Relaxed structures from a DFT study of these cases:
- tetrakis(tert-butoxo)hafnium adsorbed on a full inhibitor layer of 3-hexyne (bound by hexyne → C6H9* + ½ H2; 2.7 per nm²) on bare Cu(111)
- the reaction Hf(OtBu)4 → C16H35HfO4* + H* (by C-H scission; Hf(OtBu)4 = tetrakis(tert-butoxo)hafnium) at a full inhibitor layer of 3-hexyne (bound by hexyne → C6H9* + ½ H2; 2.7 per nm²) on bare Cu(111)
- the reaction Hf(OtBu)4 → Hf(OtBu)3* + OtBu* (Hf(OtBu)4 = tetrakis(tert-butoxo)hafnium) at a full inhibitor layer of 3-hexyne (bound by hexyne → C6H9* + ½ H2; 2.7 per nm²) on bare Cu(111)
- tetrakis(tert-butoxo)hafnium adsorbed on a full inhibitor layer of 3-hexyne (bound by hexyne → C6H9* + ½ H2; 2.7 per nm²), less one molecule per cell, on bare Cu(111)
- the reaction Hf(OtBu)4 → C16H35HfO4* + H* (by C-H scission; Hf(OtBu)4 = tetrakis(tert-butoxo)hafnium) at a full inhibitor layer of 3-hexyne (bound by hexyne → C6H9* + ½ H2; 2.7 per nm²), less one molecule per cell, on bare Cu(111)
- the reaction Hf(OtBu)4 → Hf(OtBu)3* + OtBu* (Hf(OtBu)4 = tetrakis(tert-butoxo)hafnium) at a full inhibitor layer of 3-hexyne (bound by hexyne → C6H9* + ½ H2; 2.7 per nm²), less one molecule per cell, on bare Cu(111)

They can include metastable forms and reference structures, such as a clean host or a free molecule. Learned potentials proposed many of the starting structures, and made any amorphous part.

A slab (C40Cu108H72HfO4), relaxed in r2SCAN+rVV10 with the first 54 atoms held:
225
Lattice="13.0813 0 0 -6.5407 11.3288 0 0 0 30" pbc="T T F"
Cu 2.907 0 6
Cu 7.267 0 6
Cu 11.628 0 6
Cu 0.727 1.259 6
Cu 5.087 1.259 6
Cu 9.448 1.259 6
Cu -1.454 2.518 6
Cu 2.907 2.518 6
Cu 7.267 2.518 6
Cu 0.727 3.776 6
Cu 5.087 3.776 6
Cu 9.448 3.776 6
Cu -1.454 5.035 6
Cu 2.907 5.035 6
Cu 7.267 5.035 6
Cu -3.634 6.294 6
Cu 0.727 6.294 6
Cu 5.087 6.294 6
Cu -1.454 7.553 6
Cu 2.907 7.553 6
Cu 7.267 7.553 6
Cu -3.634 8.811 6
Cu 0.727 8.811 6
Cu 5.087 8.811 6
Cu -5.814 10.07 6
Cu -1.453 10.07 6
Cu 2.907 10.07 6
Cu 1.454 0 8.056
Cu 5.814 0 8.056
Cu 10.174 0 8.056
Cu -0.727 1.259 8.056
Cu 3.634 1.259 8.056
Cu 7.994 1.259 8.056
Cu 1.454 2.518 8.056
Cu 5.814 2.518 8.056
Cu 10.174 2.518 8.056
Cu -0.727 3.776 8.056
Cu 3.634 3.776 8.056
Cu 7.994 3.776 8.056
Cu -2.907 5.035 8.056
Cu 1.454 5.035 8.056
Cu 5.814 5.035 8.056
Cu -0.727 6.294 8.056
Cu 3.634 6.294 8.056
Cu 7.994 6.294 8.056
Cu -2.907 7.553 8.056
Cu 1.454 7.553 8.056
Cu 5.814 7.553 8.056
Cu -5.087 8.811 8.056
Cu -0.727 8.811 8.056
Cu 3.634 8.811 8.056
Cu -2.907 10.07 8.056
Cu 1.454 10.07 8.056
Cu 5.814 10.07 8.056
Cu 2.162 1.216 10.133
Cu 6.531 1.244 10.118
Cu 10.899 1.236 10.128
Cu 0.009 2.51 10.103
Cu 4.361 2.49 10.075
Cu 8.743 2.493 10.098
Cu 2.167 3.746 10.066
Cu -2.158 3.76 10.112
Cu 6.552 3.789 10.076
Cu 0.007 5.016 10.112
Cu 4.318 5.023 10.085
Cu 8.706 5.057 10.135
Cu -2.21 6.264 10.138
Cu 2.154 6.272 10.089
Cu 6.519 6.298 10.084
Cu 0.002 7.521 10.095
Cu 4.357 7.541 10.089
Cu 8.708 7.522 10.141
Cu -2.176 8.806 10.085
Cu 2.175 8.822 10.056
Cu 6.526 8.771 10.129
Cu -4.346 10.072 10.085
Cu -0.011 10.092 10.11
Cu -2.166 11.318 10.099
Cu 6.523 11.304 10.08
Cu 8.702 0.021 10.166
Cu 4.381 10.052 10.155
Cu 2.845 7.554 12.043
Cu 2.912 2.492 12.089
Cu -1.416 2.578 12.147
Cu 7.296 2.566 12.066
Cu 5.072 3.752 12.053
Cu 9.453 3.826 12.061
Cu 4.98 6.182 12.098
Cu -1.431 7.558 12.082
Cu -3.63 8.81 12.077
Cu 0.739 8.821 12.067
Cu -5.763 10.033 12.065
Cu 2.898 10.038 12.102
Cu 0.707 1.191 12.162
Cu 5.085 1.354 12.18
Cu 0.797 3.678 12.185
Cu -1.367 5.033 12.185
Cu 2.834 4.992 12.154
Cu 7.237 5.068 12.156
Cu 7.3 7.549 12.23
Cu 5.052 8.736 12.245
Cu -1.472 9.982 12.186
Cu 5.119 11.211 12.221
Cu -3.583 11.318 12.222
Cu 7.278 0.01 12.27
Cu 9.477 1.268 12.281
Cu -3.575 6.336 12.338
Cu 0.716 6.377 12.259
C 5.726 0.016 13.659
C 4.368 0.064 13.697
C -0.67 1.257 13.69
C 11.071 1.335 13.733
C 1.503 5.033 13.677
C 6.356 6.15 13.675
C 5.693 7.318 13.726
C 0.106 5.139 13.766
O -3.548 6.455 14.311
C 4.879 8.284 14.307
C 9.842 1.456 14.37
H 9.78 3.616 14.429
C 0.387 11.309 14.366
H 3.843 7.986 14.457
H -1.902 8.633 14.507
H -4.396 9.026 14.526
H 2.982 2.246 14.638
H 3.433 5.348 14.582
H -1.827 5.369 14.593
H 0.473 9.18 14.645
H 7.327 0.937 14.69
H 6.212 4.28 14.675
H 9.416 0.545 14.781
H 1.034 0.645 14.813
C -0.823 4.986 14.762
H 6.29 9.827 14.823
C 0.198 1.338 14.938
H 0.653 2.333 14.907
C 2.385 5.278 14.896
C 6.589 5.284 14.904
H 8.284 2.841 14.951
C 9.373 2.754 14.971
H 7.677 5.178 14.99
H 1.955 7.389 14.981
C 3.741 0.264 15.07
C 0.842 10.092 15.122
H -3.777 11.109 15.114
C 5.351 9.403 15.181
H 1.934 10.017 15.165
H 4.611 10.205 15.2
C -3.375 7.325 15.331
C 3.599 1.748 15.394
H 4.573 2.243 15.385
H -1.19 7.272 15.374
H 7.631 7.925 15.398
C -2.002 8.001 15.396
C -4.468 8.39 15.418
H 2.339 4.402 15.56
C 2.005 6.54 15.669
H -2.164 11.109 15.824
H 9.693 2.844 16.024
C -0.579 4.411 16.122
H 4.879 5.811 16.144
H 1.022 6.451 16.133
H 0.394 3.932 16.228
C 5.968 5.767 16.212
H 5.502 9.062 16.22
H 0.468 10.104 16.158
C -0.46 1.104 16.297
H -1.903 8.641 16.279
H -4.374 9.023 16.307
H 11.641 1.578 16.363
H 3.135 1.896 16.375
H -1.342 3.673 16.397
H 12.487 0.044 16.505
H 6.685 2.198 16.549
H 2.736 6.767 16.451
H 6.312 6.766 16.494
H -2.774 5.639 16.571
H 8.515 6.085 16.595
C -3.523 6.44 16.675
H -0.626 5.203 16.891
H 8.873 1.015 17.035
H 6.215 5.073 17.026
H 0.17 1.519 17.089
H 5.916 1.045 17.64
C 6.404 2.02 17.588
H -3.352 7.08 17.556
H 5.685 2.785 17.89
C 8.629 0.966 18.096
O 8.272 3.326 18.294
H 1.664 11.309 18.299
H 6.718 8.241 18.443
C 7.635 2.055 18.479
Hf 9.056 5.022 18.553
H 9.55 1.075 18.672
H -0.447 3.278 18.706
H 5.277 6.259 19.011
H 0.072 5.71 19.086
O -2.395 4.869 19.49
O 7.875 6.136 19.509
C 6.984 8.338 19.497
H 7.984 8.77 19.565
H 11.576 2.407 19.826
C -0.735 3.178 19.753
C 7.254 1.952 19.951
H 6.278 9.026 19.966
H 6.738 1.01 20.145
C -0.227 5.61 20.131
C 5.564 6.343 20.06
H 6.59 2.773 20.227
C 6.943 6.977 20.183
H 0.136 2.855 20.325
C -1.265 4.505 20.28
H 5.567 5.346 20.503
H -0.638 6.562 20.47
H 8.147 1.994 20.579
H 4.817 6.95 20.576
H 0.661 5.383 20.724
C 7.38 7.077 21.638
C -1.734 4.381 21.724
H 8.384 7.5 21.703
H 10.59 3.6 21.809
H -2.167 5.325 22.062
H 7.388 6.088 22.099
H 6.697 7.717 22.2
H -0.9 4.126 22.38

A slab (C40Cu108H72HfO4), relaxed in r2SCAN+rVV10 with the first 54 atoms held:
225
Lattice="13.0813 0 0 -6.5407 11.3288 0 0 0 30" pbc="T T F"
Cu 2.907 0 6
Cu 7.267 0 6
Cu 11.628 0 6
Cu 0.727 1.259 6
Cu 5.087 1.259 6
Cu 9.448 1.259 6
Cu -1.454 2.518 6
Cu 2.907 2.518 6
Cu 7.267 2.518 6
Cu 0.727 3.776 6
Cu 5.087 3.776 6
Cu 9.448 3.776 6
Cu -1.454 5.035 6
Cu 2.907 5.035 6
Cu 7.267 5.035 6
Cu -3.634 6.294 6
Cu 0.727 6.294 6
Cu 5.087 6.294 6
Cu -1.454 7.553 6
Cu 2.907 7.553 6
Cu 7.267 7.553 6
Cu -3.634 8.811 6
Cu 0.727 8.811 6
Cu 5.087 8.811 6
Cu -5.814 10.07 6
Cu -1.453 10.07 6
Cu 2.907 10.07 6
Cu 1.454 0 8.056
Cu 5.814 0 8.056
Cu 10.174 0 8.056
Cu -0.727 1.259 8.056
Cu 3.634 1.259 8.056
Cu 7.994 1.259 8.056
Cu 1.454 2.518 8.056
Cu 5.814 2.518 8.056
Cu 10.174 2.518 8.056
Cu -0.727 3.776 8.056
Cu 3.634 3.776 8.056
Cu 7.994 3.776 8.056
Cu -2.907 5.035 8.056
Cu 1.454 5.035 8.056
Cu 5.814 5.035 8.056
Cu -0.727 6.294 8.056
Cu 3.634 6.294 8.056
Cu 7.994 6.294 8.056
Cu -2.907 7.553 8.056
Cu 1.454 7.553 8.056
Cu 5.814 7.553 8.056
Cu -5.087 8.811 8.056
Cu -0.727 8.811 8.056
Cu 3.634 8.811 8.056
Cu -2.907 10.07 8.056
Cu 1.454 10.07 8.056
Cu 5.814 10.07 8.056
Cu 2.183 1.228 10.085
Cu 6.524 1.235 10.114
Cu 10.895 1.234 10.12
Cu -0.011 2.516 10.136
Cu 4.353 2.505 10.073
Cu 8.727 2.494 10.071
Cu 10.92 3.737 10.147
Cu 2.171 3.772 10.075
Cu 6.536 3.767 10.057
Cu -0.001 5.02 10.125
Cu 8.731 5.034 10.104
Cu 4.328 5.058 10.127
Cu -2.183 6.252 10.141
Cu 2.174 6.291 10.094
Cu 6.519 6.273 10.089
Cu -0.014 7.536 10.096
Cu 4.375 7.536 10.11
Cu 8.721 7.526 10.111
Cu -2.196 8.789 10.114
Cu 2.182 8.806 10.073
Cu 6.538 8.788 10.08
Cu -4.337 10.054 10.131
Cu -0.024 10.08 10.105
Cu 4.371 10.084 10.129
Cu -2.171 11.315 10.091
Cu 2.144 11.314 10.124
Cu 6.516 11.311 10.086
Cu 5.073 3.784 12.048
Cu 0.774 1.19 12.065
Cu 9.378 1.245 12.126
Cu 2.917 2.505 12.085
Cu 7.265 2.55 12.072
Cu 9.438 3.744 12.108
Cu 7.264 5.002 12.077
Cu -1.423 7.529 12.132
Cu 7.209 7.533 12.096
Cu 2.928 7.588 12.094
Cu 0.748 8.833 12.066
Cu 5.087 8.835 12.127
Cu 7.265 10.04 12.079
Cu 2.909 10.066 12.112
Cu 5.068 1.354 12.16
Cu 0.781 3.64 12.197
Cu -1.43 4.92 12.219
Cu 2.846 5.016 12.192
Cu 9.391 6.209 12.203
Cu 0.761 6.419 12.168
Cu -3.683 8.777 12.162
Cu -1.476 9.979 12.173
Cu -3.589 11.314 12.207
Cu 11.617 2.406 12.259
Cu 5.092 6.279 12.253
Cu 0.708 11.326 12.264
Cu 5.092 11.314 12.297
C 0.058 5.322 13.621
C 4.335 0.133 13.694
C 1.405 5.003 13.654
O -3.152 7.498 13.709
C -0.867 11.235 13.682
C 11.769 1.038 14.059
C 5.363 6.21 14.205
C -1.062 5.176 14.408
H -1.834 5.931 14.35
C 0.355 11.259 14.354
H 0.666 1.727 14.498
H 5.265 4.103 14.484
H 6.876 4.71 14.451
H 0.606 9.132 14.549
H -4.307 9.67 14.548
H 0.455 0.004 14.615
C 10.652 1.367 14.648
H 9.066 3.587 14.598
H 7.23 0.903 14.706
H 3.654 2.585 14.714
H 7.566 8.398 14.736
C 5.875 4.942 14.844
H 3.193 5.195 14.835
C -0.023 0.956 14.877
C 4.898 7.195 14.916
H 2.606 0.343 14.983
C 3.689 0.454 15.041
C 2.126 5.034 14.994
C 0.941 10.054 15.037
H 2.033 10.061 15.007
H 8.241 6.077 15.123
C -3.475 7.759 15.056
C -4.583 8.801 15.145
C 9.547 1.609 15.334
H -1.723 3.341 15.341
H -1.824 9.107 15.265
H 2.034 4.031 15.437
C 4.019 1.878 15.465
C 8.919 2.962 15.49
C -1.088 4.202 15.536
H 1.498 7.046 15.47
H 5.1 2.015 15.552
C 4.295 8.159 15.581
H 4.473 10.288 15.565
H 7.845 2.878 15.678
H -0.09 3.809 15.727
C 9.055 6.467 15.741
H 3.221 8.072 15.722
H 9.039 0.768 15.798
H -1.442 7.462 15.762
C -2.217 8.232 15.783
H -2.488 11.079 15.799
H -3.228 5.727 15.85
H 5.982 9.453 15.904
C 1.604 6.083 15.975
C 4.908 9.425 16.08
H 0.625 10.003 16.091
H -4.75 9.122 16.179
H 9.428 3.496 16.33
C -0.132 1.065 16.396
H 3.556 2.122 16.427
C 5.876 4.947 16.361
H 0.626 5.819 16.377
H -1.446 4.677 16.456
H -0.591 2.001 16.711
H 6.426 5.826 16.733
H 8.676 6.824 16.717
H 12.353 0.256 16.815
H 0.868 1.012 16.84
H 6.237 3.993 16.772
H 4.871 5.08 16.771
H 2.297 6.207 16.811
H -2.429 8.498 16.824
H 6.994 1.032 17.175
H 4.727 9.568 17.154
Hf 8.343 4.812 17.858
H 7.045 8.665 18.023
H 9.347 1.232 18.125
H 5.61 1.584 18.132
C 6.587 1.099 18.186
H -0.995 6.537 18.218
H 5.116 7.125 18.21
H -0.346 4.107 18.256
O 10.13 4.793 18.479
H 6.45 0.083 18.562
O 7.641 3.201 18.556
O 7.558 6.205 18.866
C 8.913 1.258 19.127
C 7.524 1.886 19.094
C 7.256 8.556 19.088
C -0.826 3.975 19.225
C -1.387 6.426 19.23
H -1.248 2.969 19.266
C 5.323 6.968 19.271
H -4.753 8.683 19.253
C -1.918 5.015 19.443
H -2.188 7.156 19.374
H 8.861 0.235 19.507
H 5.027 5.953 19.543
C 6.801 7.186 19.576
H 6.726 9.349 19.619
H 9.574 1.836 19.775
H 4.715 7.672 19.843
H -0.584 6.646 19.937
H -0.063 4.064 20.002
C 6.945 2.018 20.497
H 5.967 2.501 20.456
C -2.537 4.862 20.827
H 6.829 1.036 20.959
H 10.16 3.849 20.959
H 9.719 5.565 20.95
H 7.606 2.621 21.122
C 7.087 7.006 21.061
H 8.142 7.188 21.271
H 6.836 5.991 21.373
H -1.795 5.054 21.604
H 6.494 7.709 21.65

A slab (C40Cu108H72HfO4), relaxed in r2SCAN+rVV10 with the first 54 atoms held:
225
Lattice="13.0813 0 0 -6.5407 11.3288 0 0 0 30" pbc="T T F"
Cu 2.907 0 6
Cu 7.267 0 6
Cu 11.628 0 6
Cu 0.727 1.259 6
Cu 5.087 1.259 6
Cu 9.448 1.259 6
Cu -1.454 2.518 6
Cu 2.907 2.518 6
Cu 7.267 2.518 6
Cu 0.727 3.776 6
Cu 5.087 3.776 6
Cu 9.448 3.776 6
Cu -1.454 5.035 6
Cu 2.907 5.035 6
Cu 7.267 5.035 6
Cu -3.634 6.294 6
Cu 0.727 6.294 6
Cu 5.087 6.294 6
Cu -1.454 7.553 6
Cu 2.907 7.553 6
Cu 7.267 7.553 6
Cu -3.634 8.811 6
Cu 0.727 8.811 6
Cu 5.087 8.811 6
Cu -5.814 10.07 6
Cu -1.453 10.07 6
Cu 2.907 10.07 6
Cu 1.454 0 8.056
Cu 5.814 0 8.056
Cu 10.174 0 8.056
Cu -0.727 1.259 8.056
Cu 3.634 1.259 8.056
Cu 7.994 1.259 8.056
Cu 1.454 2.518 8.056
Cu 5.814 2.518 8.056
Cu 10.174 2.518 8.056
Cu -0.727 3.776 8.056
Cu 3.634 3.776 8.056
Cu 7.994 3.776 8.056
Cu -2.907 5.035 8.056
Cu 1.454 5.035 8.056
Cu 5.814 5.035 8.056
Cu -0.727 6.294 8.056
Cu 3.634 6.294 8.056
Cu 7.994 6.294 8.056
Cu -2.907 7.553 8.056
Cu 1.454 7.553 8.056
Cu 5.814 7.553 8.056
Cu -5.087 8.811 8.056
Cu -0.727 8.811 8.056
Cu 3.634 8.811 8.056
Cu -2.907 10.07 8.056
Cu 1.454 10.07 8.056
Cu 5.814 10.07 8.056
Cu 2.168 8.818 10.05
Cu 2.153 1.222 10.128
Cu 6.535 1.25 10.111
Cu 10.901 1.233 10.124
Cu 0.002 2.505 10.098
Cu 4.366 2.496 10.062
Cu 8.75 2.499 10.104
Cu -2.158 3.759 10.114
Cu 2.156 3.754 10.079
Cu 6.554 3.795 10.08
Cu -0.009 5.034 10.116
Cu 4.321 5.028 10.084
Cu 8.716 5.063 10.141
Cu 2.163 6.278 10.065
Cu 6.531 6.298 10.089
Cu -0.022 7.523 10.108
Cu 4.363 7.534 10.087
Cu -2.179 8.798 10.074
Cu 6.536 8.772 10.128
Cu 4.388 10.049 10.137
Cu -4.326 10.064 10.114
Cu -0.017 10.088 10.103
Cu -2.164 11.318 10.102
Cu 6.529 11.299 10.076
Cu 8.702 0.021 10.152
Cu -2.203 6.263 10.17
Cu 8.723 7.523 10.163
Cu 2.877 7.568 12.036
Cu 2.897 2.518 12.071
Cu 7.29 2.568 12.064
Cu 5.063 3.765 12.051
Cu 9.448 3.824 12.078
Cu 4.984 6.182 12.107
Cu 0.751 8.82 12.056
Cu -5.746 10.028 12.069
Cu 2.907 10.036 12.077
Cu 2.956 0.034 12.212
Cu 7.255 0.009 12.239
Cu 0.69 1.179 12.173
Cu 5.083 1.367 12.158
Cu -1.436 2.552 12.16
Cu 0.749 3.688 12.164
Cu -1.388 5.011 12.225
Cu 2.816 5.02 12.151
Cu 7.261 5.074 12.172
Cu 0.765 6.393 12.19
Cu -1.433 7.536 12.163
Cu 7.324 7.534 12.229
Cu 5.076 8.736 12.235
Cu -3.619 8.791 12.158
Cu -1.486 10.001 12.187
Cu 5.123 11.192 12.2
Cu 9.462 1.245 12.272
Cu -3.567 6.321 12.503
H -2.15 8.735 13.067
C 4.384 0.207 13.705
C 12.358 1.195 13.699
C 11.019 1.307 13.733
C 1.325 5.171 13.664
C 6.371 6.158 13.675
C 5.692 7.319 13.715
C -0.832 11.312 13.722
C 0.047 4.606 13.796
C 4.902 8.295 14.304
C 0.385 11.135 14.349
C 9.786 1.303 14.373
H -1.856 6.538 14.429
H 3.862 8.016 14.443
H 0.316 8.981 14.425
H -4.208 9.088 14.425
H 2.907 2.391 14.49
H 9.462 3.432 14.497
H 3.31 5.213 14.544
C -2.946 6.538 14.461
H -1.583 3.607 14.637
H 7.408 0.694 14.738
H 6.181 4.297 14.678
H 1.92 9.67 14.742
H 9.471 0.341 14.774
C -0.785 4.307 14.835
H 9.856 5.519 14.75
H 0.755 2.101 14.904
C 2.259 5.274 14.859
C 6.563 5.297 14.918
H 2.114 7.419 14.854
C 0.846 9.816 14.895
H 6.338 9.8 14.86
H 0.773 0.36 14.965
C 3.683 0.44 15.034
C 0.104 1.225 14.977
H 8.084 2.482 15.02
C 9.176 2.516 15.023
H 7.713 7.915 15.05
H -3.826 11.265 15.036
H 7.64 5.16 15.058
C 5.381 9.4 15.19
H 4.656 10.213 15.19
C 3.493 1.929 15.294
H 4.455 2.447 15.328
C -4.462 8.466 15.291
H 2.093 4.434 15.543
C 2.041 6.606 15.578
C -3.331 7.512 15.608
H 4.29 0.002 15.835
H 1.048 6.675 16.02
O -2.193 8.319 15.982
H 0.654 9.769 15.973
H 9.5 2.606 16.07
H 4.831 5.916 16.066
H -4.662 9.121 16.146
H 2.971 2.097 16.24
C -0.708 4.808 16.244
C 5.908 5.807 16.195
H 5.494 9.047 16.226
C -0.659 1.279 16.296
H 11.745 2.131 16.324
H -0.765 5.897 16.319
H 2.779 6.763 16.369
H 11.835 0.379 16.474
H 6.402 1.635 16.531
H 6.309 6.777 16.497
H 8.558 5.987 16.637
H 0.22 4.498 16.738
H -1.537 4.4 16.826
C -3.716 6.686 16.851
H 8.373 0.105 16.964
H 6.08 5.101 17.012
H 0.045 1.388 17.123
H -2.856 6.113 17.197
H 2.17 0.173 17.589
C 6.263 1.692 17.611
H -4.053 7.343 17.66
Hf -1.681 9.014 17.743
O -0.666 10.664 17.66
H 5.213 1.918 17.807
C 8.131 0.069 18.028
H 6.876 2.508 18.001
H 7.278 9.51 18.005
C 6.65 0.365 18.258
H 1.171 5.77 18.417
H 1.84 10.403 18.406
H 8.755 0.803 18.543
C 2.343 0.28 18.663
O -0.642 7.688 18.674
H 3.327 0.73 18.807
O -3.258 9.418 18.761
H 1.588 0.955 19.071
H -1.164 5.126 19.063
H 1.914 7.224 19.097
C 7.462 9.59 19.077
C 1.25 6.385 19.315
C -4.262 10.24 19.334
H 7.429 8.59 19.512
H 6.662 10.189 19.518
C -0.127 6.897 19.728
C 6.349 0.399 19.754
H 5.29 0.604 19.918
C -1.085 5.734 19.965
H 1.695 5.785 20.111
H -2.078 6.111 20.218
H 0.049 10.766 20.211
H 6.931 1.176 20.253
H -0.734 5.1 20.782
H 0.684 8.585 20.803
C -3.993 10.349 20.83
C -0.018 7.767 20.977
H -3.007 10.782 21.007
H -0.993 8.191 21.224
H -4.022 9.36 21.289
H -4.741 10.979 21.315
H 0.337 7.187 21.832

A slab (C40Cu108H72HfO4), relaxed in r2SCAN+rVV10 with the first 54 atoms held:
225
Lattice="13.0813 0 0 -6.5407 11.3288 0 0 0 30" pbc="T T F"
Cu 2.907 0 6
Cu 7.267 0 6
Cu 11.628 0 6
Cu 0.727 1.259 6
Cu 5.087 1.259 6
Cu 9.448 1.259 6
Cu -1.454 2.518 6
Cu 2.907 2.518 6
Cu 7.267 2.518 6
Cu 0.727 3.776 6
Cu 5.087 3.776 6
Cu 9.448 3.776 6
Cu -1.454 5.035 6
Cu 2.907 5.035 6
Cu 7.267 5.035 6
Cu -3.634 6.294 6
Cu 0.727 6.294 6
Cu 5.087 6.294 6
Cu -1.454 7.553 6
Cu 2.907 7.553 6
Cu 7.267 7.553 6
Cu -3.634 8.811 6
Cu 0.727 8.811 6
Cu 5.087 8.811 6
Cu -5.814 10.07 6
Cu -1.453 10.07 6
Cu 2.907 10.07 6
Cu 1.454 0 8.056
Cu 5.814 0 8.056
Cu 10.174 0 8.056
Cu -0.727 1.259 8.056
Cu 3.634 1.259 8.056
Cu 7.994 1.259 8.056
Cu 1.454 2.518 8.056
Cu 5.814 2.518 8.056
Cu 10.174 2.518 8.056
Cu -0.727 3.776 8.056
Cu 3.634 3.776 8.056
Cu 7.994 3.776 8.056
Cu -2.907 5.035 8.056
Cu 1.454 5.035 8.056
Cu 5.814 5.035 8.056
Cu -0.727 6.294 8.056
Cu 3.634 6.294 8.056
Cu 7.994 6.294 8.056
Cu -2.907 7.553 8.056
Cu 1.454 7.553 8.056
Cu 5.814 7.553 8.056
Cu -5.087 8.811 8.056
Cu -0.727 8.811 8.056
Cu 3.634 8.811 8.056
Cu -2.907 10.07 8.056
Cu 1.454 10.07 8.056
Cu 5.814 10.07 8.056
Cu 8.712 0.02 10.102
Cu 2.143 1.23 10.103
Cu 10.907 1.232 10.11
Cu 6.536 1.261 10.072
Cu 0.004 2.514 10.088
Cu 4.366 2.478 10.085
Cu 8.747 2.497 10.102
Cu 2.174 3.749 10.061
Cu -2.155 3.768 10.12
Cu 6.535 3.795 10.081
Cu 4.329 5.034 10.121
Cu 8.71 5.045 10.084
Cu -2.164 6.276 10.107
Cu 2.162 6.269 10.063
Cu 6.526 6.292 10.089
Cu 4.351 7.528 10.118
Cu -4.363 7.559 10.12
Cu -2.189 8.833 10.129
Cu 2.153 8.822 10.06
Cu 6.521 8.762 10.15
Cu -4.356 10.032 10.108
Cu 4.393 10.04 10.135
Cu -2.187 11.31 10.088
Cu 6.531 11.293 10.082
Cu 0.002 5.045 10.156
Cu 0.011 7.557 10.156
Cu -0.004 10.059 10.156
Cu 2.851 7.565 12.032
Cu 2.916 10.084 12.026
Cu 7.347 0.123 12.136
Cu 2.921 2.451 12.075
Cu -1.427 2.561 12.123
Cu 7.278 2.581 12.061
Cu 0.775 3.669 12.124
Cu 5.06 3.711 12.077
Cu 9.442 3.829 12.084
Cu 2.832 4.989 12.143
Cu 7.249 5.039 12.135
Cu -3.601 6.269 12.098
Cu -1.473 7.582 12.088
Cu 7.267 10.008 12.091
Cu -3.692 11.323 12.1
Cu 0.677 1.192 12.167
Cu 5.076 1.227 12.153
Cu 9.497 1.305 12.231
Cu 5.015 6.166 12.189
Cu 7.316 7.49 12.2
Cu -1.53 10.107 12.214
Cu 5.11 11.205 12.222
Cu -1.437 5.05 12.301
Cu 0.726 6.377 12.296
Cu 5.019 8.742 12.284
Cu -3.657 8.812 12.295
Cu 0.687 8.92 12.381
H 1.53 7.644 13.073
C 5.903 0.251 13.724
C 10.993 1.205 13.748
C 12.334 1.274 13.696
C 1.44 4.879 13.702
C 0.103 4.792 13.772
C 6.433 6.54 13.758
C 0.159 10.504 13.843
C 5.354 7.318 13.884
H 3.371 7.85 14.233
C -3.384 8.337 14.222
C 9.739 1.266 14.343
H -2.297 8.264 14.335
C -1.122 4.646 14.398
H -3.766 7.321 14.376
C 4.405 8.158 14.399
H -1.447 3.619 14.528
H 7.586 4.857 14.455
C 0.864 9.56 14.535
H 1.949 9.621 14.482
H -3.631 11.144 14.515
H 9.291 0.317 14.63
H 6.161 2.174 14.595
H 9.58 3.404 14.616
H 7.277 9.631 14.555
H 0.78 2.206 14.839
H 2.902 3.829 14.828
H 0.793 0.476 14.931
C 5.737 1.212 14.906
C 0.122 1.336 14.945
C 2.319 4.752 14.938
H 3.06 5.558 14.909
C 6.936 5.636 14.874
H 4.667 1.415 15.025
H 8.145 2.508 15.092
C 9.234 2.477 15.081
H 5.195 4.386 15.055
H -1.463 6.656 15.07
H 5.215 10.024 15.163
H -2.8 5.559 15.393
C -1.712 5.638 15.351
C -3.879 9.181 15.395
H -2.213 10.513 15.356
C -3.296 10.578 15.393
H 7.593 6.244 15.512
H 0.668 7.629 15.462
C 4.594 9.19 15.484
C 7.696 9.238 15.488
H 7.28 8.245 15.645
H -0.779 8.649 15.59
C 0.311 8.655 15.586
C 5.834 4.993 15.701
H 3.623 9.595 15.776
H 7.408 0.552 16.135
H 9.577 2.464 16.125
C 6.342 0.771 16.233
H 5.206 5.747 16.184
C -0.619 1.401 16.275
H -1.227 2.305 16.346
H 0.862 3.95 16.346
C 1.592 4.76 16.278
H -5.693 9.88 16.317
H -3.592 11.118 16.298
H 11.8 0.544 16.414
H -1.331 5.465 16.366
H 1.058 5.699 16.437
H 5.054 8.755 16.377
H 6.254 4.348 16.476
O -3.404 8.542 16.594
H 0.625 9.001 16.575
H -0.682 11.204 16.628
H 6.231 1.566 16.975
H 0.095 1.415 17.102
H 2.31 4.639 17.093
H 8.782 4.591 17.117
H -1.98 3.899 17.827
C 8.473 4.566 18.164
H 7.67 5.295 18.302
H 1.42 7.745 18.271
H 8.081 3.571 18.386
Hf -2.86 8.089 18.372
H 1.099 10.247 18.456
H -5.257 11.055 18.616
O -2.952 6.191 18.695
O -1.035 8.692 18.668
H 6.713 9.679 18.671
C 10.789 3.912 18.872
C 9.654 4.914 19.064
H 10.477 2.903 19.152
H 0.508 6.66 19.33
C 1.017 7.625 19.278
C -5.859 10.43 19.278
H -1.433 4.194 19.484
C 0.704 10.114 19.465
C 0.033 8.749 19.598
O -4.017 8.955 19.63
H -0.024 10.906 19.653
H 6.47 11.058 19.76
H 1.849 7.621 19.985
H 1.526 10.218 20.177
C -4.964 9.75 20.311
H 2.958 0.071 20.476
C 9.22 4.963 20.526
H 6.773 8.089 20.623
H 8.438 5.714 20.657
H 8.835 3.995 20.854
C -0.534 8.571 21.006
H -1.035 7.603 21.088
C -4.207 10.79 21.132
H -3.015 5.234 21.16
C 7.297 8.839 21.219
H -1.262 9.356 21.216
H 1.643 0.117 21.666
H 0.254 8.614 21.762
H 6.558 9.41 21.785
H 7.953 8.323 21.922
H -3.564 10.296 21.862
